Relaxed structures from a DFT study of interstitial H at the coincidence interface of CoAl(110) with Si-terminated 3C-SiC(111)

They can include metastable forms and reference structures, such as a clean host or a free molecule. Learned potentials proposed many of the starting structures, and made any amorphous part.

A periodic cell (Al56C44Co56HSi44), relaxed in r2SCAN with the first 38 atoms held:
201
Lattice="0 7.9847 0 -11.2921 0 0 0.1708 -0.1294 24.3483" pbc="T T T"
Si 0.105 0.045 20.865
Si -2.944 0.818 20.909
Si -6.07 1.523 20.889
Si -9.134 2.209 20.886
Si -0.865 2.932 20.891
Si -3.974 3.649 20.881
Si -7.078 4.422 20.903
Si -10.122 5.13 20.873
Si -1.914 5.816 20.918
Si -8.123 7.303 20.899
Si -5.025 6.6 21.01
C -8.781 3.946 21.422
C -7.77 1.037 21.523
C -10.834 1.752 21.477
C -2.584 2.525 21.512
C -5.688 3.203 21.549
C -0.515 4.695 21.541
C -9.86 6.859 21.543
C -1.639 7.537 21.529
C -4.68 0.401 21.557
C -6.773 6.158 21.57
C -3.655 5.357 21.682
Al -9.372 -0.124 23.339
Co -5.13 1.89 23.32
Co -10.761 5.861 23.276
Co -2.365 6.054 23.301
Al -6.524 7.85 23.35
Al -3.747 -0.022 23.426
Al -0.927 0.012 23.413
Co -7.895 1.794 23.425
Al -9.284 3.845 23.379
Al -6.412 3.842 23.447
Al -0.85 3.897 23.417
Al -3.637 3.96 23.441
Co -7.697 5.817 23.408
Co -10.766 1.88 23.47
Co -2.351 2.011 23.466
Co -5.023 5.9 23.478
Co -10.916 0.034 1.034
Co -8.103 0.024 1.041
Co -5.291 0.07 1.044
Al -9.503 2.03 1.022
Al -6.677 2.029 1.028
Al -3.876 2.066 1.041
Al -1.046 2.069 1.041
Co -8.079 4.009 1.029
Co -10.913 4.057 1.029
Al -9.493 6.023 0.957
Al -1.04 6.067 0.976
Co -2.46 0.088 1.051
Co -5.245 4.027 1.068
Co -2.441 4.096 1.069
Al -6.663 6.03 1.052
Al -3.849 6.071 1.051
Al -9.51 0.062 3.017
Al -6.695 0.068 3.03
Al -3.867 0.08 3.037
Al -1.035 0.074 3.023
Co -10.92 2.07 3.032
Co -8.102 2.062 3.035
Co -5.276 2.066 3.043
Co -2.448 2.075 3.043
Al -9.507 4.062 3.017
Al -6.687 4.056 3.033
Al -3.856 4.071 3.045
Al -1.032 4.077 3.027
Co -8.101 6.048 3.023
Co -10.914 6.058 3.008
Co -5.274 6.062 3.041
Co -2.444 6.076 3.029
Co -10.924 0.091 5.02
Co -8.106 0.089 5.021
Co -5.28 0.09 5.028
Co -2.451 0.092 5.026
Al -9.515 2.087 5.029
Al -6.691 2.086 5.032
Al -3.865 2.087 5.038
Al -1.043 2.087 5.033
Co -10.923 4.083 5.022
Co -8.105 4.082 5.024
Co -5.278 4.083 5.028
Co -2.45 4.083 5.027
Al -9.516 6.078 5.016
Al -6.694 6.077 5.023
Al -3.861 6.08 5.026
Al -1.037 6.08 5.018
Al -9.521 0.113 7.017
Al -6.694 0.113 7.015
Al -3.866 0.11 7.016
Al -1.048 0.109 7.02
Co -10.935 2.106 7.031
Co -8.108 2.11 7.024
Co -5.281 2.107 7.032
Co -2.457 2.098 7.041
Al -9.521 4.105 7.018
Al -6.696 4.101 7.018
Al -3.866 4.092 7.022
Al -1.047 4.096 7.02
Co -10.93 6.1 7.015
Co -8.109 6.101 7.012
Co -5.279 6.093 7.01
Co -2.453 6.091 7.011
Co -10.944 0.134 9.007
Co -8.108 0.142 8.983
Co -5.276 0.13 8.974
Co -2.462 0.109 8.997
Al -9.548 2.135 9.03
Co -10.943 4.128 9
Co -8.116 4.144 8.992
Co -5.282 4.107 8.995
Co -2.453 4.095 8.995
Al -9.531 6.134 9.035
Al -6.696 6.127 9.018
Al -3.861 6.107 9.012
Al -1.029 6.112 9.038
Al -6.698 2.129 9.053
Al -3.862 2.109 9.089
Al -1.071 2.113 9.091
Al -3.891 0.073 11.003
Al -1.085 0.094 11.004
Al -9.509 0.184 10.965
Al -6.678 0.158 10.978
Co -8.227 2.174 10.993
Al -9.534 4.15 10.966
Al -6.705 4.153 10.968
Al -3.883 4.176 10.968
Al -1.057 4.16 11.009
Co -5.259 6.142 10.963
Co -2.399 6.08 10.974
Co -8.109 6.252 11.017
Co -5.306 2.116 11.095
Co -11.018 2.154 11.097
Co -10.871 6.173 11.121
Co -2.49 2.068 11.238
H -7.991 5.188 12.053
Si -9.025 2.047 13.2
Si -1.964 5.706 13.225
Si -4.996 6.357 13.242
Si -5.945 1.341 13.3
Si -0.855 2.725 13.283
Si -10.191 5.016 13.329
Si -8.026 7.04 13.316
Si -2.874 0.621 13.369
Si -3.956 3.426 13.406
Si -11.099 7.77 13.362
Si -7.016 4.202 13.493
C -4.611 0.11 13.947
C -7.681 0.823 13.919
C -10.759 1.553 13.912
C -0.589 4.483 13.932
C -2.564 2.31 14.034
C -8.786 3.774 13.955
C -3.633 5.19 13.965
C -9.739 6.662 14.041
C -1.549 7.39 13.981
C -5.662 3.019 14.067
C -6.671 5.929 14.052
Si -7.708 0.875 15.835
Si -10.79 1.609 15.832
Si -0.564 4.512 15.834
Si -4.63 0.151 15.856
Si -2.579 2.34 15.904
Si -5.666 3.062 15.93
Si -8.77 3.797 15.854
Si -3.622 5.234 15.861
Si -6.682 5.968 15.905
Si -9.766 6.688 15.9
Si -1.562 7.419 15.872
C -9.433 0.434 16.48
C -1.215 1.158 16.49
C -4.298 1.873 16.513
C -7.4 2.607 16.482
C -10.483 3.337 16.463
C -2.261 4.066 16.502
C -5.325 4.79 16.537
C -8.407 5.505 16.514
C -0.21 6.229 16.485
C -3.28 6.957 16.503
C -6.346 7.693 16.513
Si -9.451 0.472 18.366
Si -1.229 1.198 18.376
Si -4.311 1.908 18.395
Si -7.403 2.641 18.373
Si -10.473 3.37 18.359
Si -2.256 4.093 18.381
Si -5.331 4.829 18.413
Si -8.419 5.54 18.389
Si -0.219 6.261 18.372
Si -3.29 6.994 18.406
Si -6.363 7.726 18.407
C 0.114 0.002 18.983
C -2.945 0.736 19.014
C -6.036 1.466 19.007
C -9.114 2.186 18.983
C -0.891 2.928 18.995
C -3.972 3.642 19.014
C -7.043 4.363 19.017
C -10.142 5.097 18.987
C -1.938 5.804 19.027
C -8.097 7.271 19.012
C -5 6.546 19.084

A slab (Al56C44Co56HSi44, net moment 0.5 μB), relaxed in r2SCAN with the first 38 atoms held:
201
Lattice="0 7.9847 0 -11.2921 0 0 0 0 35.11" pbc="T T F"
Si -11.187 0.045 14.008
Si -6.07 1.523 14.032
Si -9.134 2.209 14.029
Si -0.865 2.932 14.034
Si -3.974 3.649 14.024
Si -7.078 4.422 14.046
Si -10.122 5.13 14.016
Si -8.123 7.303 14.042
Si -2.944 0.818 14.053
Si -1.914 5.816 14.061
Si -5.025 6.6 14.153
C -10.834 1.752 14.62
C -8.781 3.946 14.565
C -4.68 0.401 14.7
C -7.77 1.037 14.666
C -2.584 2.525 14.655
C -5.688 3.203 14.692
C -0.515 4.695 14.684
C -6.773 6.158 14.713
C -9.86 6.859 14.686
C -1.639 7.537 14.672
C -3.655 5.357 14.825
Co -10.761 5.861 16.419
Co -2.365 6.054 16.444
Co -5.13 1.89 16.463
Al -9.284 3.845 16.522
Al -6.524 7.85 16.493
Al -9.372 7.861 16.482
Al -0.927 0.012 16.556
Co -7.895 1.794 16.568
Co -10.766 1.88 16.614
Co -2.351 2.011 16.609
Al -6.412 3.842 16.59
Al -0.85 3.897 16.56
Al -3.637 3.96 16.584
Co -7.697 5.817 16.551
Co -5.023 5.9 16.621
Al -3.747 7.962 16.569
H -4.97 6.418 4.994
Si -2.925 0.622 6.517
Si -5.999 1.347 6.522
Si -9.079 2.068 6.507
Si -0.872 2.796 6.5
Si -3.95 3.531 6.515
Si -7.025 4.25 6.516
Si -10.115 4.976 6.501
Si -1.906 5.709 6.51
Si -4.978 6.435 6.48
Si -8.053 7.158 6.513
Si -11.139 7.878 6.507
C -4.642 0.161 7.124
C -7.718 0.894 7.127
C -10.801 1.619 7.106
C -2.59 2.349 7.114
C -5.666 3.073 7.125
C -8.749 3.798 7.107
C -0.543 4.522 7.106
C -3.627 5.26 7.117
C -6.687 5.978 7.115
C -9.776 6.698 7.111
C -1.564 7.428 7.123
Si -4.648 0.192 9.022
Si -7.724 0.918 9.023
Si -10.808 1.645 9.005
Si -2.596 2.373 9.01
Si -5.672 3.102 9.021
Si -8.753 3.822 9.005
Si -0.545 4.545 9.002
Si -3.622 5.278 9.014
Si -6.699 6.001 9.012
Si -9.784 6.722 9.01
Si -1.574 7.452 9.021
C -9.448 0.458 9.627
C -1.235 1.192 9.629
C -4.312 1.916 9.637
C -7.389 2.644 9.633
C -10.47 3.367 9.62
C -2.263 4.095 9.628
C -5.336 4.826 9.647
C -8.416 5.543 9.629
C -0.214 6.265 9.629
C -3.29 6.996 9.657
C -6.363 7.716 9.655
Si -9.457 0.485 11.516
Si -1.238 1.219 11.519
Si -4.317 1.935 11.528
Si -7.397 2.664 11.523
Si -10.47 3.388 11.512
Si -2.259 4.11 11.518
Si -5.338 4.851 11.542
Si -8.423 5.565 11.519
Si -0.22 6.284 11.519
Si -3.295 7.018 11.558
Si -6.369 7.739 11.552
C -11.182 0.022 12.125
C -6.035 1.481 12.146
C -9.11 2.202 12.125
C -0.894 2.945 12.133
C -3.977 3.662 12.146
C -10.143 5.116 12.127
C -2.951 0.763 12.156
C -7.049 4.39 12.153
C -1.941 5.821 12.166
C -5.005 6.56 12.222
C -8.1 7.285 12.154
Al -9.325 1.876 18.53
Al -6.497 1.878 18.535
Co -10.737 3.902 18.526
Co -7.9 3.865 18.519
Al -9.324 5.871 18.473
Al -0.866 5.914 18.486
Co -7.92 7.844 18.524
Co -10.74 7.869 18.529
Co -5.12 7.889 18.543
Co -2.287 7.928 18.541
Al -3.709 1.912 18.556
Al -0.867 1.917 18.556
Co -5.059 3.893 18.566
Co -2.268 3.93 18.558
Al -6.484 5.87 18.59
Al -3.665 5.921 18.578
Co -10.734 1.899 20.541
Co -7.923 1.893 20.539
Co -5.098 1.898 20.549
Al -9.326 3.891 20.527
Al -6.502 3.888 20.547
Al -0.852 3.904 20.538
Co -10.736 5.889 20.516
Co -7.92 5.875 20.54
Co -2.263 5.905 20.542
Al -9.327 7.876 20.525
Al -6.513 7.88 20.543
Al -3.686 7.894 20.55
Al -0.855 7.89 20.534
Co -2.265 1.903 20.556
Al -3.674 3.901 20.559
Co -5.089 5.892 20.568
Al -9.329 1.897 22.545
Al -0.853 1.898 22.548
Co -10.736 3.897 22.532
Co -7.918 3.892 22.539
Co -5.093 3.89 22.545
Co -2.265 3.897 22.541
Al -9.329 5.888 22.542
Al -0.853 5.892 22.544
Co -10.737 7.884 22.529
Co -7.919 7.884 22.533
Co -5.094 7.89 22.543
Co -2.266 7.885 22.541
Al -6.508 1.897 22.552
Al -3.68 1.898 22.555
Al -6.506 5.888 22.551
Al -3.678 5.893 22.554
Co -10.737 1.897 24.541
Co -7.917 1.896 24.54
Co -5.093 1.897 24.547
Co -2.267 1.897 24.541
Al -9.327 3.894 24.543
Al -6.506 3.893 24.546
Al -3.68 3.893 24.547
Al -0.854 3.894 24.544
Co -10.737 5.89 24.541
Co -7.918 5.892 24.539
Co -5.093 5.89 24.543
Co -2.266 5.889 24.541
Al -9.329 7.885 24.543
Al -6.505 7.886 24.546
Al -3.68 7.886 24.546
Al -0.855 7.885 24.543
Co -10.738 3.892 26.517
Co -7.916 3.893 26.516
Co -5.092 3.895 26.517
Co -2.268 3.892 26.518
Co -10.738 7.887 26.517
Co -7.916 7.886 26.517
Co -5.092 7.884 26.518
Co -2.268 7.886 26.517
Al -9.326 1.897 26.584
Al -6.504 1.897 26.585
Al -3.68 1.897 26.585
Al -0.857 1.897 26.584
Al -9.327 5.89 26.584
Al -6.506 5.89 26.585
Al -3.678 5.89 26.585
Al -0.856 5.89 26.584
Co -10.738 1.897 28.571
Co -7.915 1.898 28.571
Co -5.092 1.897 28.571
Co -2.269 1.897 28.571
Al -9.326 3.893 28.596
Al -6.504 3.894 28.596
Al -3.68 3.893 28.596
Al -0.858 3.893 28.596
Co -10.738 5.89 28.571
Co -7.916 5.889 28.57
Co -5.092 5.89 28.572
Co -2.268 5.89 28.57
Al -9.326 7.886 28.597
Al -6.505 7.885 28.596
Al -3.68 7.885 28.596
Al -0.857 7.885 28.596

A slab (Al56C44Co56HSi44, net moment 2.4 μB), relaxed in r2SCAN with the first 38 atoms held:
201
Lattice="0 7.9847 0 -11.2921 0 0 0 0 35.11" pbc="T T F"
Si -11.187 0.045 14.008
Si -6.07 1.523 14.032
Si -9.134 2.209 14.029
Si -0.865 2.932 14.034
Si -3.974 3.649 14.024
Si -7.078 4.422 14.046
Si -10.122 5.13 14.016
Si -8.123 7.303 14.042
Si -2.944 0.818 14.053
Si -1.914 5.816 14.061
Si -5.025 6.6 14.153
C -10.834 1.752 14.62
C -8.781 3.946 14.565
C -4.68 0.401 14.7
C -7.77 1.037 14.666
C -2.584 2.525 14.655
C -5.688 3.203 14.692
C -0.515 4.695 14.684
C -6.773 6.158 14.713
C -9.86 6.859 14.686
C -1.639 7.537 14.672
C -3.655 5.357 14.825
Co -10.761 5.861 16.419
Co -2.365 6.054 16.444
Co -5.13 1.89 16.463
Al -9.284 3.845 16.522
Al -6.524 7.85 16.493
Al -9.372 7.861 16.482
Al -0.927 0.012 16.556
Co -7.895 1.794 16.568
Co -10.766 1.88 16.614
Co -2.351 2.011 16.609
Al -6.412 3.842 16.59
Al -0.85 3.897 16.56
Al -3.637 3.96 16.584
Co -7.697 5.817 16.551
Co -5.023 5.9 16.621
Al -3.747 7.962 16.569
Si -2.928 0.619 6.514
Si -5.999 1.348 6.52
Si -9.077 2.068 6.508
Si -0.87 2.793 6.502
Si -3.948 3.526 6.508
Si -7.023 4.25 6.508
Si -10.111 4.974 6.499
Si -1.896 5.708 6.504
Si -4.977 6.436 6.509
Si -8.056 7.156 6.509
Si -11.141 7.879 6.505
C -4.642 0.169 7.134
C -7.717 0.893 7.125
C -10.799 1.618 7.109
C -2.589 2.346 7.112
C -5.664 3.075 7.122
C -8.746 3.798 7.106
C -0.539 4.52 7.105
C -3.615 5.254 7.112
C -6.695 5.977 7.115
C -9.778 6.698 7.107
C -1.566 7.429 7.122
Si -4.649 0.193 9.03
Si -7.725 0.918 9.022
Si -10.808 1.645 9.006
Si -2.596 2.373 9.009
Si -5.671 3.102 9.019
Si -8.752 3.822 9.004
Si -0.544 4.545 9.002
Si -3.621 5.279 9.014
Si -6.699 6.001 9.015
Si -9.785 6.723 9.007
Si -1.575 7.454 9.019
C -9.448 0.458 9.627
C -1.235 1.193 9.629
C -4.311 1.918 9.64
C -7.388 2.644 9.632
C -10.47 3.367 9.62
C -2.262 4.094 9.628
C -5.335 4.826 9.645
C -8.417 5.543 9.629
C -0.215 6.265 9.628
C -3.29 6.996 9.658
C -6.364 7.716 9.656
Si -9.457 0.485 11.515
Si -1.238 1.219 11.519
Si -4.317 1.936 11.529
Si -7.396 2.664 11.522
Si -10.47 3.388 11.512
Si -2.259 4.11 11.518
Si -5.337 4.851 11.542
Si -8.424 5.565 11.52
Si -0.22 6.284 11.518
Si -3.295 7.017 11.558
Si -6.37 7.739 11.554
C -11.182 0.021 12.125
C -6.035 1.481 12.146
C -9.109 2.201 12.125
C -0.894 2.944 12.133
C -3.977 3.663 12.147
C -10.143 5.116 12.128
C -2.951 0.763 12.156
C -7.049 4.39 12.152
C -1.941 5.821 12.166
C -5.005 6.56 12.222
C -8.101 7.285 12.154
Al -9.325 1.876 18.529
Al -6.496 1.878 18.535
Co -10.737 3.902 18.526
Co -7.9 3.865 18.519
Al -9.324 5.871 18.472
Al -0.866 5.914 18.485
Co -7.92 7.844 18.524
Co -10.74 7.869 18.529
Co -5.119 7.889 18.543
Co -2.287 7.928 18.541
Al -3.709 1.912 18.556
Al -0.867 1.917 18.556
Co -5.059 3.893 18.567
Co -2.268 3.93 18.558
Al -6.484 5.87 18.59
Al -3.665 5.921 18.578
Co -10.734 1.899 20.541
Co -7.923 1.893 20.539
Co -5.098 1.897 20.549
Al -9.326 3.891 20.527
Al -6.502 3.888 20.547
Al -0.852 3.903 20.538
Co -10.736 5.889 20.515
Co -7.92 5.875 20.539
Co -2.263 5.905 20.542
Al -9.327 7.876 20.525
Al -6.513 7.88 20.543
Al -0.855 7.89 20.534
Co -2.265 1.903 20.556
Al -3.674 3.901 20.56
Co -5.089 5.892 20.568
Al -3.686 7.894 20.55
Al -9.329 1.897 22.545
Al -0.853 1.898 22.548
Co -10.736 3.897 22.533
Co -7.919 3.892 22.539
Co -5.094 3.89 22.547
Co -2.264 3.896 22.543
Al -9.329 5.888 22.54
Al -6.507 5.888 22.549
Al -0.852 5.892 22.542
Co -10.736 7.884 22.53
Co -7.92 7.884 22.534
Co -5.095 7.89 22.545
Co -2.265 7.885 22.543
Al -6.509 1.896 22.552
Al -3.679 1.897 22.556
Al -3.678 5.892 22.552
Co -10.737 1.897 24.542
Co -7.917 1.896 24.541
Co -2.267 1.897 24.547
Al -9.327 3.894 24.544
Al -6.507 3.893 24.548
Al -3.68 3.893 24.546
Al -0.853 3.894 24.546
Co -10.736 5.89 24.538
Co -7.919 5.892 24.536
Co -5.095 5.889 24.54
Co -2.264 5.888 24.538
Al -9.329 7.885 24.543
Al -6.505 7.886 24.548
Al -3.68 7.886 24.545
Al -0.855 7.885 24.545
Co -5.094 1.897 24.553
Co -10.738 3.894 26.518
Co -7.916 3.895 26.518
Co -5.088 3.898 26.526
Co -2.273 3.895 26.526
Co -10.738 7.886 26.518
Co -7.916 7.885 26.519
Co -5.086 7.88 26.527
Co -2.274 7.883 26.526
Al -9.326 1.898 26.584
Al -6.507 1.897 26.586
Al -3.681 1.898 26.58
Al -0.855 1.897 26.585
Al -9.327 5.89 26.581
Al -6.506 5.89 26.576
Al -3.679 5.888 26.553
Al -0.856 5.89 26.575
Co -10.737 1.897 28.57
Co -7.916 1.898 28.57
Co -5.101 1.899 28.573
Co -2.259 1.9 28.573
Al -9.326 3.895 28.597
Al -6.507 3.893 28.601
Al -3.68 3.86 28.574
Al -0.855 3.894 28.601
Co -10.749 5.89 28.566
Co -7.905 5.889 28.566
Co -5.073 5.891 28.581
Co -2.289 5.891 28.578
Al -9.326 7.885 28.598
Al -6.509 7.887 28.599
Al -3.68 7.923 28.572
Al -0.854 7.886 28.598
H -3.679 6.115 29.478

A slab (Al56C44Co56HSi44, net moment 2.8 μB), relaxed in r2SCAN with the first 38 atoms held:
201
Lattice="0 7.9847 0 -11.2921 0 0 0 0 35.11" pbc="T T F"
Si -11.187 0.045 14.008
Si -6.07 1.523 14.032
Si -9.134 2.209 14.029
Si -0.865 2.932 14.034
Si -3.974 3.649 14.024
Si -7.078 4.422 14.046
Si -10.122 5.13 14.016
Si -8.123 7.303 14.042
Si -2.944 0.818 14.053
Si -1.914 5.816 14.061
Si -5.025 6.6 14.153
C -10.834 1.752 14.62
C -8.781 3.946 14.565
C -4.68 0.401 14.7
C -7.77 1.037 14.666
C -2.584 2.525 14.655
C -5.688 3.203 14.692
C -0.515 4.695 14.684
C -6.773 6.158 14.713
C -9.86 6.859 14.686
C -1.639 7.537 14.672
C -3.655 5.357 14.825
Co -10.761 5.861 16.419
Co -2.365 6.054 16.444
Co -5.13 1.89 16.463
Al -9.284 3.845 16.522
Al -6.524 7.85 16.493
Al -9.372 7.861 16.482
Al -0.927 0.012 16.556
Co -7.895 1.794 16.568
Co -10.766 1.88 16.614
Co -2.351 2.011 16.609
Al -6.412 3.842 16.59
Al -0.85 3.897 16.56
Al -3.637 3.96 16.584
Co -7.697 5.817 16.551
Co -5.023 5.9 16.621
Al -3.747 7.962 16.569
Si -2.928 0.619 6.514
Si -5.999 1.348 6.52
Si -9.077 2.068 6.508
Si -0.87 2.793 6.502
Si -3.948 3.526 6.508
Si -7.023 4.25 6.508
Si -10.111 4.974 6.499
Si -1.896 5.708 6.505
Si -4.977 6.436 6.509
Si -8.056 7.156 6.509
Si -11.141 7.879 6.505
C -4.642 0.17 7.134
C -7.717 0.893 7.125
C -10.799 1.618 7.109
C -2.589 2.346 7.112
C -5.664 3.075 7.122
C -8.746 3.798 7.106
C -0.539 4.52 7.105
C -3.616 5.254 7.112
C -6.695 5.977 7.115
C -9.778 6.698 7.107
C -1.566 7.429 7.122
Si -4.649 0.193 9.03
Si -7.725 0.918 9.022
Si -10.808 1.645 9.006
Si -2.596 2.373 9.009
Si -5.671 3.102 9.019
Si -8.752 3.823 9.004
Si -0.544 4.545 9.002
Si -3.621 5.279 9.014
Si -6.699 6.001 9.015
Si -9.785 6.723 9.007
Si -1.575 7.454 9.019
C -9.448 0.458 9.627
C -1.235 1.193 9.629
C -4.311 1.918 9.64
C -7.388 2.644 9.632
C -10.47 3.367 9.62
C -2.262 4.094 9.628
C -5.335 4.826 9.645
C -8.417 5.543 9.629
C -0.215 6.265 9.628
C -3.29 6.996 9.658
C -6.364 7.716 9.656
Si -9.457 0.485 11.515
Si -1.238 1.219 11.519
Si -4.317 1.936 11.529
Si -7.396 2.664 11.522
Si -10.47 3.388 11.512
Si -2.259 4.11 11.518
Si -5.337 4.851 11.542
Si -8.424 5.565 11.52
Si -0.22 6.284 11.518
Si -3.295 7.017 11.558
Si -6.37 7.739 11.554
C -11.182 0.022 12.125
C -6.035 1.481 12.146
C -9.109 2.201 12.125
C -0.894 2.944 12.133
C -3.977 3.663 12.147
C -10.143 5.116 12.128
C -2.951 0.763 12.156
C -7.049 4.39 12.152
C -1.941 5.821 12.166
C -5.005 6.56 12.222
C -8.101 7.285 12.154
Al -9.325 1.876 18.529
Al -6.496 1.877 18.536
Co -10.737 3.902 18.526
Co -7.9 3.865 18.519
Al -9.324 5.871 18.472
Al -0.866 5.914 18.485
Co -7.92 7.844 18.524
Co -10.74 7.869 18.529
Co -5.12 7.888 18.543
Co -2.288 7.928 18.541
Al -3.71 1.912 18.556
Al -0.867 1.917 18.556
Co -5.06 3.895 18.568
Co -2.268 3.929 18.558
Al -6.484 5.87 18.591
Al -3.665 5.921 18.578
Co -10.735 1.899 20.54
Co -7.922 1.893 20.538
Co -5.098 1.896 20.549
Al -9.326 3.891 20.526
Al -6.502 3.887 20.547
Al -0.853 3.903 20.537
Co -10.736 5.889 20.514
Co -7.92 5.875 20.54
Co -2.263 5.905 20.541
Al -9.327 7.876 20.524
Al -6.513 7.88 20.543
Al -3.687 7.894 20.55
Al -0.856 7.89 20.532
Co -2.266 1.903 20.555
Al -3.674 3.901 20.56
Co -5.089 5.894 20.571
Al -9.329 1.897 22.543
Al -0.853 1.897 22.546
Co -10.736 3.896 22.53
Co -7.919 3.892 22.54
Co -5.094 3.887 22.548
Co -2.264 3.896 22.542
Al -9.33 5.887 22.538
Al -6.507 5.887 22.549
Al -0.853 5.892 22.54
Co -10.737 7.884 22.528
Co -7.919 7.884 22.533
Co -5.095 7.892 22.548
Co -2.267 7.885 22.541
Al -6.51 1.897 22.552
Al -3.678 1.898 22.555
Al -3.677 5.892 22.553
Co -10.738 1.896 24.539
Co -7.919 1.896 24.539
Co -2.266 1.897 24.541
Al -9.329 3.892 24.54
Al -6.507 3.893 24.549
Al -0.853 3.892 24.542
Co -10.738 5.889 24.536
Co -7.919 5.89 24.536
Co -5.093 5.889 24.542
Co -2.266 5.888 24.538
Al -9.33 7.885 24.541
Al -6.508 7.887 24.546
Al -3.677 7.887 24.547
Al -0.854 7.885 24.542
Co -5.093 1.901 24.558
Al -3.679 3.894 24.55
Co -10.738 3.888 26.515
Co -7.922 3.892 26.516
Co -5.093 3.902 26.533
Co -2.262 3.891 26.518
Co -10.738 7.886 26.517
Co -7.919 7.885 26.517
Co -5.093 7.889 26.526
Co -2.266 7.885 26.517
Al -9.328 1.894 26.584
Al -6.513 1.902 26.582
Al -3.672 1.901 26.582
Al -0.856 1.893 26.584
Al -9.334 5.888 26.575
Al -6.515 5.89 26.569
Al -3.67 5.889 26.57
Al -0.85 5.888 26.575
Co -7.93 5.886 28.545
Co -5.092 5.875 28.532
Co -2.254 5.887 28.545
Co -10.738 1.892 28.567
Co -7.908 1.879 28.571
Co -5.093 1.933 28.582
Co -2.277 1.877 28.571
Al -9.328 3.882 28.601
Al -6.526 3.901 28.594
Al -3.659 3.9 28.595
Al -0.857 3.882 28.602
Co -10.738 5.88 28.568
Al -9.331 7.883 28.602
Al -6.493 7.866 28.583
Al -3.694 7.866 28.584
Al -0.853 7.883 28.602
H -5.087 6.842 29.727
